Relaxed structures from a DFT study of the Σ7 (321)[-111] symmetric tilt grain boundary in L12 Al3Sc

They can include metastable forms and reference structures, such as a clean host or a free molecule. Learned potentials proposed many of the starting structures, and made any amorphous part.

One form of the boundary (138 Al and 46 Sc atoms), relaxed in r2SCAN:
184
Lattice="14.1564 0 0 2.3594 8.8281 0 0 0 25.848" pbc="T T T"
Al 10.084 8.193 -0.002
Sc 12.454 0.942 0.543
Al 2.997 5.34 0.517
Al 10.083 5.341 0.529
Sc 5.379 0.942 0.579
Al 3.012 2.524 1.093
Al 10.075 2.506 1.075
Al 7.714 6.934 1.102
Al 14.796 6.935 1.079
Sc 7.718 4.093 1.618
Sc 14.788 4.093 1.576
Al 5.393 8.534 1.659
Al 12.46 8.52 1.66
Al 0.674 1.265 2.164
Al 7.727 1.27 2.244
Al 5.366 5.666 2.19
Al 12.468 5.679 2.194
Sc 3.017 7.246 2.65
Al 12.429 2.837 2.696
Al 5.368 2.862 2.72
Sc 10.091 7.239 2.689
Al 10.069 4.411 3.233
Al 2.941 4.429 3.291
Al 7.759 8.818 3.401
Al 14.788 8.785 3.351
Sc 3.08 1.648 3.906
Sc 10.11 1.595 3.878
Al 7.713 5.994 3.86
Al 14.795 6 3.906
Al 14.75 3.086 4.271
Al 7.765 3.275 4.368
Al 12.469 7.548 4.414
Al 5.468 7.59 4.372
Al 0.616 0.281 4.753
Sc 5.224 4.688 4.929
Sc 12.382 4.657 4.916
Al 7.755 0.147 4.959
Al 12.664 1.863 5.336
Al 10.051 6.337 5.315
Al 3.166 6.623 5.335
Al 5.708 1.916 5.379
Sc 1.768 4.593 6.375
Al 1.65 1.839 6.494
Al 8.719 2.025 6.487
Al 6.745 6.387 6.485
Al 13.748 6.435 6.509
Sc 4.004 0.266 6.912
Sc 10.989 0.319 6.925
Al 8.776 4.646 6.863
Al 4.137 3.132 7.329
Al 11.192 3.159 7.325
Al 15.923 7.618 7.384
Al 8.871 7.662 7.4
Al 6.429 1.588 8.014
Al 13.489 1.568 7.967
Sc 4.154 5.992 7.959
Sc 11.186 6.01 7.959
Al 13.553 4.39 8.335
Al 6.462 4.379 8.405
Al 8.751 0.018 8.609
Al 4.043 8.804 8.555
Sc 1.736 2.804 9.086
Sc 8.825 2.848 9.119
Al 6.432 7.273 9.111
Al 13.487 7.29 9.111
Al 1.681 5.661 9.44
Al 4.091 1.265 9.621
Al 11.16 1.267 9.635
Al 8.791 5.693 9.571
Al 4.089 4.094 10.137
Al 11.182 4.106 10.142
Sc 8.783 8.505 10.198
Sc 15.859 8.494 10.175
Al 6.433 2.522 10.725
Al 13.507 2.522 10.695
Al 4.06 6.916 10.715
Al 11.146 6.932 10.737
Sc 6.437 5.356 11.236
Sc 13.515 5.357 11.229
Al 1.709 0.929 11.262
Al 8.788 0.935 11.293
Al 1.716 3.788 11.777
Al 8.794 3.784 11.818
Al 6.423 8.19 11.831
Al 13.498 8.188 11.833
Al 15.868 6.606 12.332
Sc 4.069 2.208 12.365
Sc 11.156 2.213 12.37
Al 8.789 6.623 12.372
Al 6.432 0.635 12.922
Al 13.51 0.633 12.89
Al 4.084 5.05 12.891
Al 11.157 5.056 12.897
Al 13.519 3.488 13.441
Al 6.433 3.487 13.453
Sc 4.062 7.886 13.467
Sc 11.137 7.886 13.503
Al 1.72 1.894 14.003
Al 8.801 1.894 14.026
Al 6.441 6.322 13.999
Al 13.504 6.304 14.017
Sc 1.728 4.735 14.5
Sc 8.797 4.735 14.542
Al 4.056 0.308 14.584
Al 11.122 0.294 14.583
Al 4.048 3.149 15.118
Al 11.15 3.162 15.114
Al 15.842 7.563 15.088
Al 8.789 7.558 15.168
Sc 6.425 1.589 15.613
Sc 13.498 1.582 15.574
Al 4.086 5.991 15.62
Al 11.147 5.966 15.644
Al 6.447 4.418 16.157
Al 13.575 4.399 16.215
Al 1.727 0.043 16.275
Al 8.757 0.01 16.325
Al 1.721 2.828 16.83
Al 8.803 2.834 16.784
Sc 6.406 7.233 16.801
Sc 13.435 7.18 16.83
Al 1.766 5.742 17.195
Al 11.048 1.238 17.296
Al 4.047 1.28 17.338
Al 8.751 5.553 17.292
Al 15.9 8.547 17.677
Sc 4.134 4.171 17.84
Sc 11.292 4.14 17.853
Al 8.761 8.681 17.883
Al 6.465 2.491 18.239
Al 13.35 2.205 18.259
Al 10.808 6.912 18.303
Al 3.852 6.965 18.26
Sc 14.747 4.235 19.299
Al 2.768 2.393 19.433
Al 9.771 2.441 19.409
Al 7.796 6.803 19.411
Al 14.866 6.989 19.418
Al 7.74 4.182 19.787
Sc 5.526 8.509 19.849
Sc 12.512 8.562 19.836
Al 5.324 5.669 20.249
Al 0.593 1.211 20.308
Al 7.645 1.166 20.324
Al 12.378 5.696 20.253
Sc 5.329 2.818 20.883
Sc 12.362 2.836 20.883
Al 10.087 7.24 20.938
Al 3.027 7.26 20.891
Al 2.963 4.438 21.259
Al 10.054 4.449 21.329
Al 12.472 0.024 21.479
Al 7.765 8.81 21.533
Al 3.029 1.538 22.035
Al 10.084 1.555 22.035
Sc 7.691 5.981 22.043
Sc 14.78 6.025 22.01
Al 14.835 3.167 22.364
Al 7.725 3.135 22.495
Al 12.425 7.563 22.545
Al 5.356 7.561 22.559
Sc 0.657 0.334 23.099
Sc 7.733 0.323 23.122
Al 5.334 4.722 23.066
Al 12.427 4.734 23.061
Al 12.456 1.912 23.639
Al 3.009 6.306 23.619
Al 10.083 6.306 23.649
Al 5.37 1.896 23.661
Sc 3.001 3.471 24.153
Sc 10.079 3.472 24.16
Al 7.728 7.893 24.217
Al 14.807 7.899 24.186
Al 7.722 5.044 24.742
Al 14.8 5.04 24.701
Al 3.018 0.641 24.757
Al 10.093 0.638 24.755
Al 0.648 2.222 25.256
Al 7.727 2.205 25.296
Sc 5.36 6.615 25.294
Sc 12.446 6.62 25.289
Al 5.359 3.772 25.821
Al 12.432 3.779 25.815
Al 3.005 8.195 25.814

The cleaved cell (138 Al and 46 Sc atoms), relaxed in r2SCAN:
184
Lattice="9.4376 8.8281 0 -4.7188 8.8281 0 0 0 39.0788" pbc="T T F"
Al -1.181 7.595 6.762
Al 5.991 7.643 6.925
Sc -1.367 10.38 7.267
Sc 5.731 10.425 7.289
Al 1.108 6.136 7.377
Al 1.07 8.852 7.687
Al 3.499 4.431 7.807
Al 8.172 8.981 7.753
Al 5.966 13.232 7.812
Al 1.072 11.705 8.198
Al -1.286 2.862 8.291
Sc -3.651 7.271 8.27
Sc 3.507 7.326 8.349
Al -1.224 5.658 8.712
Al 5.809 5.645 8.766
Al 3.373 10.138 8.817
Al 1.021 1.258 8.868
Sc 3.478 12.953 9.345
Al -1.252 8.473 9.393
Sc 1.102 4.092 9.466
Al 5.805 8.577 9.489
Al -1.267 11.374 9.948
Al 3.396 15.809 9.873
Al 1.099 6.963 9.991
Al 5.809 11.396 9.978
Al 3.489 5.362 10.491
Sc 1.067 9.792 10.548
Al 5.801 14.221 10.479
Sc 8.151 9.796 10.601
Al -3.635 8.202 11.049
Al 1.099 12.638 11.031
Al -1.288 3.802 11.05
Al 3.445 8.229 11.075
Al 1.093 2.217 11.631
Sc -1.265 6.627 11.623
Sc 5.81 6.649 11.637
Al 3.446 11.066 11.595
Al 3.45 13.905 12.135
Al 1.098 5.06 12.165
Al -1.276 9.468 12.162
Al 5.803 9.491 12.197
Sc 3.465 3.485 12.711
Al 1.089 7.902 12.728
Al 8.176 7.884 12.718
Sc 5.803 12.33 12.735
Al 3.463 6.324 13.266
Al 1.105 10.746 13.255
Al 8.17 10.745 13.271
Al 5.81 15.155 13.26
Al -1.267 4.758 13.813
Sc -3.629 9.154 13.826
Sc 3.447 9.163 13.824
Al 1.107 13.584 13.813
Al 1.116 3.175 14.366
Al -1.263 7.572 14.37
Al 5.811 7.574 14.379
Al 3.458 12.008 14.378
Sc 1.101 5.999 14.905
Al -1.264 10.409 14.905
Al 5.795 10.429 14.918
Sc 3.45 14.838 14.919
Al 3.49 4.45 15.472
Al 1.109 8.833 15.484
Al 8.174 8.849 15.475
Al 5.82 13.292 15.478
Sc -1.255 2.861 15.966
Al -3.624 7.248 16.011
Al 3.477 7.218 16.018
Sc 1.103 11.676 15.983
Al 1.084 1.297 16.568
Al -1.216 5.703 16.608
Al 5.884 5.695 16.627
Al 3.425 10.115 16.642
Al 1.138 4.149 17.129
Sc -1.28 8.53 17.076
Sc 5.809 8.548 17.071
Al 3.47 12.93 17.247
Al -1.301 11.373 17.513
Al 5.728 11.421 17.536
Al 1.11 6.928 17.686
Al 3.44 15.826 17.699
Sc 3.648 5.245 18.34
Al 8.14 9.718 18.34
Sc 5.922 14.221 18.283
Al 1.154 9.531 18.362
Al -1.298 3.601 18.616
Al 3.451 8.104 18.584
Al -3.689 8.23 18.588
Al 1.262 12.127 18.724
Sc 1.14 2.387 19.353
Al 1.119 5.361 19.766
Al -1.063 10.028 19.777
Al 5.779 10.072 19.789
Al 3.502 14.388 19.855
Sc -1.13 7.204 20.111
Sc 5.919 7.258 20.156
Al 3.66 11.717 20.216
Al 1.079 13.338 20.945
Al -1.274 4.446 20.976
Al -3.429 8.86 21.048
Al 3.607 8.934 20.989
Al 3.502 6.035 21.264
Al 5.878 14.863 21.284
Sc 1.263 10.439 21.355
Sc 8.288 10.375 21.351
Al -1.23 11.944 21.746
Al 1.21 7.563 21.895
Al 5.903 11.963 21.866
Al 3.559 16.389 21.93
Al -1.089 9.107 22.448
Sc 1.197 4.726 22.485
Al 5.952 9.125 22.459
Sc 3.566 13.565 22.524
Al 1.228 1.908 22.957
Al -1.139 6.327 23.004
Al 5.917 6.341 23.013
Al 3.569 10.75 23.046
Al -1.138 3.433 23.566
Sc -3.497 7.864 23.617
Sc 3.564 7.885 23.603
Al 1.193 12.294 23.552
Al 3.572 5.031 24.053
Al 8.298 9.45 24.112
Al 1.215 9.456 24.1
Al 5.944 13.855 24.086
Al 1.206 6.619 24.646
Sc -1.15 11.021 24.635
Sc 5.936 11.018 24.668
Al 3.563 15.454 24.658
Al 1.223 3.78 25.204
Al -1.133 8.185 25.205
Al 5.927 8.194 25.228
Al 3.571 12.611 25.224
Sc -1.139 5.341 25.742
Sc 1.196 14.193 25.743
Al -3.503 9.775 25.755
Al 3.563 9.779 25.772
Al -1.147 2.517 26.328
Al -3.502 6.913 26.339
Al 3.557 6.927 26.32
Al 1.214 11.341 26.291
Al 3.556 4.096 26.819
Sc 1.203 8.497 26.848
Sc 8.293 8.515 26.847
Al 5.935 12.928 26.831
Al 1.2 5.66 27.433
Al -1.145 10.074 27.373
Al 5.923 10.054 27.426
Al 3.578 14.513 27.356
Sc 1.23 2.813 27.942
Al -1.153 7.22 27.963
Al 5.941 7.246 28.022
Sc 3.565 11.653 27.953
Al -1.122 4.405 28.524
Al -3.52 8.812 28.524
Al 1.19 13.236 28.464
Al 3.563 8.8 28.563
Sc 3.545 5.956 29.008
Al 1.212 10.375 29.037
Al 8.317 10.392 29.093
Sc 5.91 14.773 29.111
Al 6.023 11.935 29.387
Al -1.126 11.982 29.535
Al 3.581 16.45 29.612
Al 1.222 7.547 29.7
Al 3.42 13.692 29.958
Sc -1.165 9.156 30.055
Al 1.213 4.715 30.27
Sc 5.956 9.212 30.277
Al -0.992 6.286 30.717
Al 5.879 6.367 30.84
Al 3.449 10.498 30.823
Al 1.227 1.926 30.885
Sc 1.299 12.338 31.187
Sc -1.302 3.463 31.264
Al 3.493 7.833 31.282
Al -3.52 8.002 31.26
Al 3.607 4.973 31.715
Al 1.178 9.447 31.686
Al 4.957 12.466 31.719
Al 8.443 9.442 31.799
Al -1.081 11.118 32.119
Sc 3.693 15.351 32.211
Al -2.968 5.685 32.317

The cleaved cell (138 Al and 46 Sc atoms), relaxed in r2SCAN:
184
Lattice="9.4376 8.8281 0 -4.7188 8.8281 0 0 0 39.0788" pbc="T T F"
Al -1.11 7.477 6.602
Al 1.135 3.189 6.673
Al 6.044 7.615 6.801
Sc -1.344 10.296 7.065
Sc 5.764 10.411 7.131
Al 1.128 5.994 7.183
Al 1.099 8.786 7.55
Al 3.45 4.382 7.562
Al 8.201 8.981 7.615
Al 5.999 13.225 7.672
Al -1.244 2.875 8.116
Sc -3.615 7.268 8.107
Al 1.076 11.677 8.051
Sc 3.525 7.281 8.192
Al 5.809 5.597 8.594
Al 3.387 10.107 8.648
Al 1.058 1.252 8.722
Al -1.218 5.667 8.665
Sc 3.487 12.933 9.187
Al -1.241 8.465 9.254
Al 5.809 8.575 9.344
Sc 1.082 4.085 9.439
Al 3.411 15.795 9.708
Al 1.109 6.938 9.819
Al -1.245 11.362 9.789
Al 5.814 11.377 9.832
Al 3.506 5.34 10.331
Al 5.811 14.213 10.338
Sc 1.082 9.763 10.403
Sc 8.177 9.799 10.43
Al -1.291 3.789 10.931
Al -3.628 8.18 10.91
Al 3.462 8.211 10.92
Al 1.116 12.612 10.877
Al 3.465 11.038 11.438
Al 1.102 2.191 11.513
Sc -1.25 6.617 11.499
Sc 5.824 6.624 11.476
Al -1.26 9.45 12.019
Al 5.816 9.471 12.043
Al 3.466 13.888 11.979
Al 1.108 5.05 12.065
Sc 3.479 3.469 12.562
Al 1.105 7.886 12.587
Al 8.19 7.868 12.561
Sc 5.813 12.313 12.592
Al 3.48 6.305 13.122
Al 1.118 10.729 13.107
Al 8.179 10.724 13.133
Al 5.822 15.136 13.118
Al -1.258 4.742 13.686
Sc -3.617 9.133 13.693
Sc 3.46 9.144 13.678
Al 1.12 13.567 13.66
Al 1.133 3.157 14.241
Al -1.25 7.555 14.235
Al 5.824 7.555 14.224
Al 3.472 11.986 14.231
Sc 1.114 5.987 14.774
Al -1.249 10.393 14.762
Al 5.81 10.409 14.768
Sc 3.465 14.819 14.767
Al 3.503 4.436 15.33
Al 1.123 8.817 15.34
Al 8.184 8.832 15.326
Al 5.83 13.272 15.34
Sc -1.244 2.839 15.836
Sc 1.116 11.66 15.833
Al -3.61 7.229 15.874
Al 3.493 7.2 15.875
Al 1.098 1.278 16.43
Al -1.205 5.683 16.474
Al 5.893 5.679 16.47
Al 3.434 10.095 16.498
Sc -1.265 8.515 16.938
Sc 5.821 8.531 16.92
Al 1.151 4.136 16.99
Al 3.479 12.914 17.099
Al -1.29 11.358 17.359
Al 5.726 11.4 17.386
Al 1.128 6.913 17.54
Al 3.451 15.807 17.545
Sc 5.936 14.198 18.143
Sc 3.673 5.224 18.207
Al 1.174 9.509 18.229
Al 8.155 9.685 18.208
Al 3.469 8.08 18.446
Al -1.308 3.548 18.497
Al -3.674 8.205 18.457
Al 1.279 12.1 18.581
Sc 1.162 2.378 19.206
Al 1.144 5.368 19.631
Al -1.029 10.055 19.638
Al 5.823 10.098 19.653
Al 3.535 14.412 19.722
Sc -1.1 7.228 19.976
Sc 5.951 7.283 20.013
Al 3.7 11.741 20.06
Al -1.24 4.467 20.832
Al 3.646 8.959 20.836
Al 1.116 13.355 20.787
Al -3.395 8.879 20.91
Al 3.531 6.053 21.114
Al 5.911 14.879 21.145
Sc 8.318 10.39 21.213
Sc 1.296 10.455 21.208
Al -1.19 11.965 21.613
Al 5.937 11.983 21.74
Al 1.24 7.579 21.753
Al 3.586 16.404 21.8
Sc 1.231 4.742 22.349
Al -1.054 9.126 22.312
Al 5.985 9.142 22.322
Sc 3.595 13.58 22.382
Al 1.258 1.924 22.825
Al -1.109 6.346 22.868
Al 5.948 6.357 22.872
Al 3.599 10.768 22.907
Al -1.109 3.454 23.424
Sc 3.593 7.902 23.445
Al 1.223 12.309 23.407
Sc -3.464 7.887 23.475
Al 3.606 5.049 23.913
Al 5.974 13.872 23.949
Al 1.247 9.478 23.965
Al 8.331 9.468 23.975
Al 1.231 6.644 24.508
Sc -1.118 11.042 24.503
Sc 5.969 11.041 24.533
Al 3.582 15.472 24.518
Al 1.246 3.795 25.065
Al -1.101 8.211 25.08
Al 5.957 8.21 25.085
Al 3.599 12.627 25.086
Sc -1.118 5.362 25.611
Al -3.466 9.789 25.63
Al 3.597 9.796 25.623
Sc 1.221 14.188 25.607
Al -1.11 2.533 26.183
Al -3.472 6.947 26.176
Al 3.594 6.955 26.153
Al 1.238 11.354 26.174
Al 3.591 4.09 26.709
Sc 1.24 8.528 26.709
Sc 8.32 8.527 26.71
Al 5.969 12.917 26.725
Al 3.583 14.517 27.242
Al 1.21 5.682 27.288
Al -1.113 10.1 27.289
Al 5.961 10.101 27.295
Sc 1.246 2.851 27.811
Al -1.11 7.26 27.845
Al 5.971 7.252 27.836
Sc 3.596 11.673 27.805
Al -1.115 4.434 28.395
Al -3.484 8.843 28.409
Al 3.601 8.833 28.385
Al 1.215 13.244 28.39
Sc 3.559 5.99 28.808
Sc 5.939 14.821 28.844
Al 8.335 10.414 28.941
Al 1.259 10.388 28.97
Al 1.242 7.548 29.55
Al 3.624 16.425 29.456
Al -1.156 11.985 29.562
Al 5.888 12.005 29.565
Al 3.57 13.594 29.948
Sc -1.092 9.168 30.03
Sc 6.02 9.158 30.053
Al 1.226 4.766 30.153
Al 1.246 1.917 30.65
Al 5.878 6.323 30.606
Al -1.068 6.315 30.683
Al 3.591 10.639 30.651
Al 3.556 7.885 31.042
Sc -1.181 3.436 31.116
Al -3.44 7.897 31.158
Sc 1.259 12.275 31.188
Al 3.604 5.075 31.574
Al 1.334 9.365 31.611
Al 8.523 9.425 31.617
Al 6.017 14.008 31.675
Sc 3.552 15.435 32.128
Al 3.843 12.627 32.477
